Relaxed surfaces of Sr2RhAlO6 (P63mc)

Miller indices refer to the conventional cell with roughly a = 5.5 Å, c = 9.2 Å. A slab's termination, or an adsorbate's site, needn't be the most stable one. Unless it was free, the lattice is the bulk crystal's, which may come from another functional.

A (10-10) slab (6 Al, 36 O, 6 Rh and 12 Sr atoms, net moment 12 μB), relaxed in r2SCAN with the first 24 atoms held:
60
Lattice="5.5024 0 0 0 9.204 0 0 0 29.7588" pbc="T T F"
Sr 0 0.178 12.497
O 2.751 4.558 12.465
Sr 0 4.78 12.497
O 2.751 9.16 12.528
O 1.468 6.899 13.344
O 4.035 6.899 13.344
Sr 2.751 2.352 14.085
Rh 2.751 5.659 14.085
Al 2.751 8.2 14.085
O 0 2.297 14.191
O 1.348 4.558 14.895
O 4.154 4.558 14.895
O 1.403 9.16 14.864
O 4.099 9.16 14.864
O 2.751 6.899 15.567
Rh 0 1.057 15.674
Al 0 3.598 15.674
Sr 0 6.954 15.674
O 1.284 2.297 16.415
O 4.219 2.297 16.415
O 0 4.558 17.23
Sr 2.751 0.178 17.262
Sr 2.751 4.78 17.262
O 0 9.16 17.294
O 0 4.386 7.803
Sr 2.751 4.952 8.042
O 1.269 6.877 8.644
O 4.234 6.877 8.644
Rh 0 5.556 9.258
O 2.751 2.362 9.378
Sr 0 2.321 9.531
Al 0 8.028 9.515
O 1.273 9.187 10.044
O 4.229 9.187 10.044
O 1.407 4.527 10.166
O 4.095 4.527 10.166
Rh 2.751 1.022 10.814
Al 2.751 3.56 10.94
O 0 6.804 10.862
Sr 2.751 6.969 10.957
O 1.479 2.252 11.628
O 4.024 2.252 11.628
O 1.272 6.854 18.131
O 4.23 6.854 18.131
Sr 0 2.367 18.801
Al 0 8.162 18.819
O 2.751 2.202 18.897
Rh 0 5.624 18.945
O 1.344 9.129 19.592
O 4.158 9.129 19.592
O 1.478 4.585 19.715
O 4.024 4.585 19.715
Al 2.751 3.426 20.244
Sr 2.751 6.923 20.227
O 0 6.964 20.381
Rh 2.751 0.954 20.501
O 1.482 2.275 21.115
O 4.02 2.275 21.115
Sr 0 0.35 21.716
O 2.751 8.988 21.956

A (10-10) slab (6 Al, 36 O, 6 Rh and 12 Sr atoms, net moment 12 μB), relaxed in r2SCAN with the first 20 atoms held:
60
Lattice="5.5024 0 0 0 9.204 0 0 0 28.8799" pbc="T T F"
Sr 0 0.178 12.497
O 2.751 4.558 12.465
Sr 0 4.78 12.497
O 2.751 9.16 12.528
O 1.468 6.899 13.344
O 4.035 6.899 13.344
Sr 2.751 2.352 14.085
Rh 2.751 5.659 14.085
Al 2.751 8.2 14.085
O 0 2.297 14.191
O 1.348 4.558 14.895
O 4.154 4.558 14.895
O 1.403 9.16 14.864
O 4.099 9.16 14.864
O 2.751 6.899 15.567
Rh 0 1.057 15.674
Al 0 3.598 15.674
Sr 0 6.954 15.674
O 1.284 2.297 16.415
O 4.219 2.297 16.415
O 0 4.411 7.777
O 0 0.234 7.9
Sr 2.751 4.881 8.021
Sr 2.751 9.003 8.001
O 1.317 6.897 8.5
O 4.185 6.897 8.5
Rh 0 5.613 9.22
Al 0 8.197 9.19
O 2.751 2.157 9.267
Sr 0 2.283 9.399
O 1.426 4.526 10.103
O 4.077 4.526 10.103
O 1.361 9.028 10.168
O 4.142 9.028 10.168
O 0 6.805 10.718
Rh 2.751 0.999 10.877
Al 2.751 3.574 10.931
Sr 2.751 6.905 10.997
O 1.474 2.281 11.583
O 4.029 2.281 11.583
Sr 2.751 0.118 17.194
Sr 2.751 4.797 17.174
O 0 4.526 17.252
O 0 9.168 17.325
O 1.276 6.866 18.092
O 4.226 6.866 18.092
O 2.751 2.166 18.812
Sr 0 2.282 18.914
Rh 0 5.616 18.883
Al 0 8.177 18.879
O 1.484 4.573 19.624
O 4.018 4.573 19.624
O 1.4 9.052 19.654
O 4.103 9.052 19.654
Sr 2.751 6.869 20.14
Al 2.751 3.478 20.199
O 0 6.856 20.31
Rh 2.751 1.039 20.361
O 1.523 2.32 21.015
O 3.979 2.32 21.015

A (11-20) slab (8 Al, 48 O, 8 Rh and 16 Sr atoms, net moment 16 μB), relaxed in r2SCAN:
80
Lattice="9.204 0 0 0 9.5304 0 0 0 26.4595" pbc="T T F"
O 8.978 2.37 7.97
O 2.387 3.941 7.979
O 6.989 5.589 7.979
O 4.376 7.16 7.97
O 2.281 1.687 9.117
Rh 1.008 3.164 9.052
Rh 5.61 6.367 9.052
O 6.883 7.844 9.117
Sr 9.197 0.206 9.278
Al 3.51 3.243 9.281
Sr 6.988 3.386 9.278
O 4.668 4.633 9.282
O 0.066 4.897 9.282
Sr 2.386 6.144 9.278
Al 8.112 6.288 9.281
Sr 4.595 9.325 9.278
O 4.721 2.165 10.01
O 0.119 7.365 10.01
O 6.994 0.844 10.473
O 2.329 3.847 10.518
O 6.931 5.684 10.518
O 2.392 8.686 10.473
O 9.195 2.435 10.651
O 4.593 7.095 10.651
Rh 5.671 1.559 11.696
Rh 1.069 7.971 11.696
O 9.202 0.063 11.825
O 6.86 3.067 11.825
O 2.258 6.464 11.825
O 4.6 9.468 11.825
Sr 2.314 1.604 11.876
Al 8.207 1.622 11.95
Sr 0.294 4.685 11.93
Sr 4.896 4.845 11.93
Al 3.605 7.909 11.95
Sr 6.916 7.926 11.876
O 6.864 0.854 13.065
O 4.471 2.435 13.06
O 9.073 7.096 13.06
O 2.262 8.676 13.065
O 9.073 2.331 13.4
O 2.262 3.911 13.394
O 6.864 5.62 13.394
O 4.471 7.2 13.4
Sr 4.896 0.08 14.529
Al 3.605 3.143 14.51
Al 8.207 6.387 14.51
Sr 0.294 9.451 14.529
O 2.258 1.699 14.634
Sr 6.916 3.161 14.584
O 4.6 4.702 14.635
O 9.202 4.828 14.635
Sr 2.314 6.369 14.584
O 6.86 7.832 14.634
Rh 1.069 3.206 14.763
Rh 5.671 6.324 14.763
O 4.593 2.33 15.808
O 9.195 7.201 15.808
O 6.931 0.919 15.942
O 2.329 8.612 15.942
O 2.392 3.921 15.986
O 6.994 5.609 15.986
O 0.119 2.6 16.449
O 4.721 6.931 16.449
O 0.066 0.132 17.178
Sr 2.386 1.379 17.182
Al 8.112 1.523 17.178
Sr 4.595 4.56 17.181
Sr 9.197 4.971 17.181
Al 3.51 8.008 17.178
Sr 6.988 8.151 17.182
O 4.668 9.399 17.178
O 6.883 3.079 17.343
O 2.281 6.452 17.343
Rh 5.61 1.601 17.408
Rh 1.008 7.929 17.408
O 6.989 0.824 18.481
O 4.376 2.395 18.489
O 8.978 7.135 18.489
O 2.387 8.707 18.481

A (21-30) slab (12 Al, 72 O, 12 Rh and 24 Sr atoms, net moment 24 μB), relaxed in r2SCAN with the first 48 atoms held:
120
Lattice="9.204 0 0 0 14.558 0 0 0 28.0672" pbc="T T F"
O 2.297 13.103 11.912
O 2.297 5.684 12.033
O 9.16 4.139 12.209
Sr 0.178 11.438 12.233
Sr 4.78 11.438 12.233
O 4.558 4.18 12.256
O 6.899 2.634 12.432
O 6.899 9.774 12.553
O 2.297 0.97 12.753
Sr 2.352 8.319 12.833
Rh 5.659 8.319 12.833
Al 8.2 8.319 12.833
O 4.558 6.728 13.139
O 9.16 6.79 13.127
O 4.558 14.048 13.103
O 9.16 14.028 13.163
Rh 1.057 5.199 13.433
Al 3.598 5.199 13.433
Sr 6.954 5.199 13.433
O 6.899 12.548 13.514
O 2.297 3.744 13.713
O 2.297 10.884 13.834
Sr 0.178 2.08 14.034
Sr 4.78 2.08 14.034
O 9.16 9.338 14.01
O 4.558 9.379 14.057
O 6.899 7.834 14.233
O 6.899 0.416 14.354
O 2.297 6.17 14.554
Sr 2.352 13.518 14.634
Rh 5.659 13.518 14.634
Al 8.2 13.518 14.634
O 4.558 4.69 14.904
O 4.558 11.927 14.94
O 9.16 11.989 14.928
O 9.16 4.669 14.964
Rh 1.057 10.399 15.234
Al 3.598 10.399 15.234
Sr 6.954 10.399 15.234
O 6.899 3.189 15.315
O 2.297 8.943 15.514
O 2.297 1.525 15.635
Sr 0.178 7.279 15.835
Sr 4.78 7.279 15.835
O 9.16 14.537 15.811
O 4.558 0.021 15.859
O 6.899 13.033 16.034
O 6.899 5.615 16.155
O 4.419 13.115 7.917
O 6.959 11.476 8.236
O 2.345 9.902 8.54
O 8.981 8.244 8.836
Sr 5.027 0.895 8.891
O 6.899 13.858 9.017
Rh 5.585 12.415 9.134
Sr 2.348 12.374 9.409
Al 8.077 12.436 9.438
O 4.446 3.67 9.6
O 4.612 10.779 9.625
O 0.02 11.041 9.569
Rh 0.977 9.306 9.71
O 6.948 2.123 9.95
Al 3.454 9.452 9.99
Sr 6.969 9.552 9.97
O 2.323 7.892 10.08
O 2.429 0.494 10.213
O 0.035 13.483 10.328
O 4.592 13.464 10.523
Sr 9.163 6.403 10.633
O 7.06 4.554 10.689
Sr 4.585 6.168 10.662
O 6.865 11.965 10.719
Rh 5.653 3.162 10.921
O 2.25 10.305 11.039
O 4.625 8.665 11.104
Al 8.115 3.035 11.188
O 0.098 1.72 11.292
Sr 2.425 2.959 11.266
O 4.607 1.522 11.353
O 9.151 8.846 11.388
Rh 1.079 0.022 11.556
Al 3.619 14.533 11.636
O 6.915 7.324 11.671
Sr 6.983 14.521 11.667
Sr 2.381 4.196 16.401
Al 8.221 4.185 16.431
O 2.313 11.393 16.396
Rh 5.681 4.137 16.511
O 0.005 2.637 16.714
O 4.549 9.872 16.68
Sr 7.027 1.2 16.801
O 4.7 2.44 16.776
Al 3.513 1.124 16.879
O 6.852 8.412 17.028
O 0.023 10.052 16.963
Rh 1.051 0.997 17.146
O 2.263 6.752 17.348
Sr 4.561 12.315 17.434
Sr 9.187 12.55 17.405
O 2.458 14.163 17.379
O 9.194 5.253 17.544
O 4.637 5.234 17.739
O 7.031 3.665 17.854
O 6.925 10.826 17.987
O 2.346 2.037 18.117
Sr 2.367 9.166 18.097
Al 8.056 9.265 18.077
O 0.01 7.938 18.443
Rh 5.579 9.411 18.357
O 9.048 0.49 18.467
O 4.622 7.677 18.498
Al 3.475 6.281 18.629
Sr 6.95 6.344 18.658
Rh 0.983 6.303 18.933
O 2.297 4.859 19.05
Sr 0.425 3.264 19.176
O 4.379 10.474 19.231
O 6.947 8.815 19.527
O 2.357 7.241 19.831
O 9.021 5.603 20.15

A (10-12) slab (8 Al, 48 O, 8 Rh and 16 Sr atoms, net moment 14 μB), relaxed in r2SCAN with the first 30 atoms held:
80
Lattice="5.5024 0 0 0 13.2493 0 0 0 28.6632" pbc="T T F"
O 2.751 10.199 12.228
Sr 0 10.313 12.193
Rh 2.751 8.271 12.365
O 2.751 6.34 12.698
O 0 13.01 12.655
Sr 0 6.518 12.836
Sr 2.751 13.142 12.836
Al 2.751 4.554 13.089
O 2.751 2.584 13.184
Sr 0 2.546 13.296
O 1.468 8.599 13.772
O 4.035 8.599 13.772
Al 2.751 10.036 14.193
O 1.403 4.661 14.321
O 4.099 4.661 14.321
O 1.403 11.263 14.343
O 4.099 11.263 14.343
Rh 0 12.61 14.572
O 1.284 0.756 14.949
O 4.219 0.756 14.949
O 0 6.771 15.538
Sr 2.751 6.885 15.503
Rh 0 4.843 15.676
O 0 2.913 16.009
O 2.751 9.583 15.965
Sr 2.751 3.09 16.147
Sr 0 9.715 16.147
Al 0 1.126 16.399
O 0 12.406 16.494
Sr 2.751 12.367 16.607
O 5.305 6.548 5.855
Rh 4.968 6.383 7.49
O 1.807 11.631 7.898
O 4.366 4.851 8.222
O 4.074 7.679 8.509
O 0.784 6.729 8.814
O 0.143 0.469 8.942
Rh 0.307 11.725 8.946
Sr 2.767 0.462 9.05
O 0.136 9.793 9.268
O 2.597 3.052 9.374
Sr 2.852 9.975 9.643
Sr 5.477 3.154 9.688
Al 0 8.103 9.738
Sr 2.788 5.912 10.044
O 4.286 11.985 10.234
O 1.305 12.056 10.531
Al 5.479 0.188 10.869
O 1.429 8.042 10.891
O 4.089 1.366 11.014
O 4.275 7.968 11.034
O 1.303 1.43 11.166
Rh 2.711 2.787 11.24
O 1.437 4.245 11.611
O 4.046 4.202 11.582
O 4.228 5.138 17.079
O 1.305 5.199 17.068
O 4.14 1.179 17.622
Al 0.001 6.602 17.566
O 4.063 7.754 17.587
O 1.337 1.223 17.665
O 1.249 7.963 17.667
Rh 2.761 9.161 17.893
O 4.154 10.48 18.098
O 1.629 10.648 18.463
O 2.76 3.35 18.775
Sr 0.035 3.552 18.824
Rh 2.769 1.402 18.991
O 0.031 6.193 19.3
Sr 2.785 6.108 19.355
O 2.772 12.745 19.424
Al 3.192 10.979 19.605
Sr 0.087 8.998 19.827
O 2.876 9.005 19.841
Sr 0.061 13.147 19.788
O 1.497 1.9 20.434
O 4.108 1.916 20.363
O 4.589 11.085 20.638
Al 2.8 3.118 20.703
O 2.824 4.697 21.221
